Relaxed point defects in In2Se3 (P61)

Each is one defect in a periodic cell, named by the atoms that it adds and removes. Nearby atoms may have rearranged, and its site needn't be the most stable one. Unless it was free, the lattice is the bulk crystal's, which may come from another functional.

One interstitial Ag atom (AgIn36Se54), relaxed in r2SCAN+rVV10 with the lattice free:
91
Lattice="-10.8142 -6.2543 -0.0225 10.8098 -6.2466 -0.0025 0.0186 0.0393 19.4333" pbc="T T T"
Se -2.136 -8.142 -0.018
Se 5.011 -8.098 0.024
Se -6.147 -6.405 -0.003
Se 1.423 -1.907 0.056
Se 1.079 -6.413 0.329
Se 8.307 -6.423 0.33
In -2.233 -8.302 2.606
In 4.919 -8.321 2.655
In -5.944 -6.26 2.688
In 1.255 -2.095 2.679
Se -0.692 -10.359 2.807
Se -4.39 -4.181 2.79
Se 2.885 -4.086 2.835
Se -4.75 -8.57 3.244
In 1.392 -6.19 3.204
In 8.61 -6.195 3.206
Se -8.512 -6.013 3.197
Se -1.264 -5.997 3.289
Se 5.964 -6.014 3.288
Se 2.515 -8.525 3.552
Se -1.141 -2.313 3.571
In -8.344 -6.131 5.826
In -4.722 -8.187 5.902
In -1.181 -6.166 5.928
In 6.062 -6.168 5.921
Se 1.373 -5.791 6.049
Se -5.777 -5.814 6.053
Se 8.611 -5.784 6.053
Se 0.983 -10.317 6.446
In 2.481 -8.121 6.415
In -1.125 -1.88 6.449
Se -2.622 -4.079 6.537
Se 4.62 -4.039 6.488
Se -2.301 -8.32 6.83
Se 5.049 -8.349 6.826
Se 1.467 -2.062 6.778
Ag -6.253 -6.217 8.537
In 1.098 -10.292 9.071
In 4.764 -4.089 9.109
In -2.373 -4.089 9.158
Se 2.103 -7.927 9.266
Se -1.45 -1.686 9.291
Se -1.393 -10.547 9.749
In -2.583 -8.174 9.74
In 4.653 -8.149 9.724
Se 2.236 -4.334 9.728
In 1.11 -1.941 9.66
Se -5.153 -8.125 9.932
Se -4.88 -4.225 9.876
Se -1.048 -6.09 10.048
Se 6.156 -6.055 10.021
Se -8.367 -5.989 10.09
In -1.201 -10.423 12.39
In 2.381 -4.176 12.367
In -4.867 -4.122 12.539
Se 0.793 -2.141 12.524
Se -2.767 -8.402 12.637
Se 4.353 -8.337 12.56
In 5.878 -6.245 12.921
Se 1.318 -6.468 12.999
Se 8.524 -6.466 12.987
In -1.325 -6.286 12.986
In -8.554 -6.356 13.142
Se -5.908 -6.447 13.062
Se 1.198 -10.228 13.3
Se -2.415 -3.925 13.287
Se 4.755 -3.92 13.309
In 1.255 -6.295 15.634
In 8.447 -6.297 15.621
In -5.939 -6.312 15.706
Se 5.898 -6.666 15.769
Se -1.296 -6.647 15.815
Se -8.51 -6.674 15.887
In 1.21 -10.553 16.184
Se -4.47 -8.406 16.196
Se 2.71 -8.366 16.246
In -2.352 -4.294 16.164
In 4.819 -4.33 16.17
Se -0.871 -2.094 16.233
Se -4.946 -4.052 16.446
Se -1.373 -10.363 16.514
Se 2.242 -4.102 16.537
In -4.633 -8.41 18.824
In 2.505 -8.333 18.877
In -1.075 -2.09 18.862
Se 1.566 -10.735 19.023
Se -2.047 -4.478 19.021
Se 5.162 -4.52 19.03
In -4.613 -4.184 19.309
In -1.003 -10.519 19.386
In 2.596 -4.258 19.407

One In vacancy (In35Se54, net moment 1 μB), relaxed in r2SCAN+rVV10:
89
Lattice="-10.7876 -6.2282 0 10.7876 -6.2282 0 0 0 19.3458" pbc="T T T"
In 2.642 -4.264 0.018
Se 1.382 -1.912 0.03
Se 4.564 -8.303 0.08
Se 8.072 -6.671 0.269
Se -6.14 -6.458 0.34
Se -0.055 -10.349 0.4
Se 1.02 -6.26 0.45
In -2.195 -8.208 2.542
In 4.884 -8.27 2.68
In 1.391 -2.009 2.653
Se -0.557 -10.325 2.752
In 8.577 -6.349 2.818
Se -4.271 -4.037 2.767
Se 3.003 -4.007 2.854
In -5.697 -6.183 3.176
Se 5.961 -5.98 3.226
In 1.443 -6.055 3.252
Se -8.342 -5.941 3.265
Se -1.211 -5.942 3.323
Se -4.549 -8.515 3.532
Se 2.486 -8.435 3.605
Se -0.987 -2.32 3.552
In 6.151 -6.106 5.841
Se 8.696 -5.704 5.838
In -8.26 -6.107 5.9
In -1.123 -6.089 5.941
Se -5.705 -5.764 6.003
Se 1.426 -5.704 6.09
In -4.66 -8.106 6.437
In -1.069 -1.811 6.369
Se 1.047 -10.28 6.487
In 2.504 -8.051 6.457
Se 4.651 -4.07 6.483
Se -2.577 -4.009 6.496
Se -2.083 -8.299 6.81
Se 5.091 -8.26 6.791
Se 1.511 -2.076 6.758
In 1.16 -10.322 9.117
In 4.799 -4.09 9.118
In -2.401 -4.033 9.125
Se -1.432 -1.641 9.222
Se -5.05 -7.915 9.254
Se 2.135 -7.933 9.281
In 1.121 -1.969 9.612
Se -1.374 -10.558 9.665
In 4.705 -8.162 9.663
In -2.483 -8.138 9.658
Se 2.278 -4.354 9.724
Se -4.926 -4.32 9.702
Se -8.202 -6.059 9.974
Se -1.015 -6.005 10.039
Se 6.175 -6.044 10.055
In -1.352 -10.486 12.296
In -4.859 -4.218 12.336
In 2.346 -4.232 12.365
Se -2.852 -8.399 12.464
Se 4.344 -8.418 12.498
Se 0.743 -2.201 12.458
In -8.535 -6.352 12.812
In -1.337 -6.321 12.919
In 5.832 -6.324 12.94
Se 1.139 -10.182 12.989
Se 8.477 -6.553 12.985
Se -5.914 -6.515 12.965
Se 1.313 -6.532 13.045
Se -2.473 -3.989 13.244
Se 4.735 -3.975 13.262
In 0.949 -10.549 15.621
In -6.083 -6.308 15.602
Se -1.393 -6.746 15.707
Se 5.819 -6.734 15.737
Se -8.646 -6.631 15.713
In 1.172 -6.412 15.699
In 8.39 -6.384 15.653
In -2.485 -4.41 16.108
In 4.785 -4.38 16.146
Se -4.588 -8.361 16.168
Se -0.966 -2.26 16.221
Se -5.061 -4.107 16.432
Se -1.422 -10.427 16.506
Se 2.201 -4.202 16.505
Se 2.367 -8.588 16.576
In -4.638 -8.367 18.808
Se -2.181 -4.689 18.914
In -1.157 -2.27 18.874
Se 5.194 -4.54 18.954
In 1.954 -8.611 19.244
Se -2.108 -8.019 19.29
In -4.73 -4.285 19.306
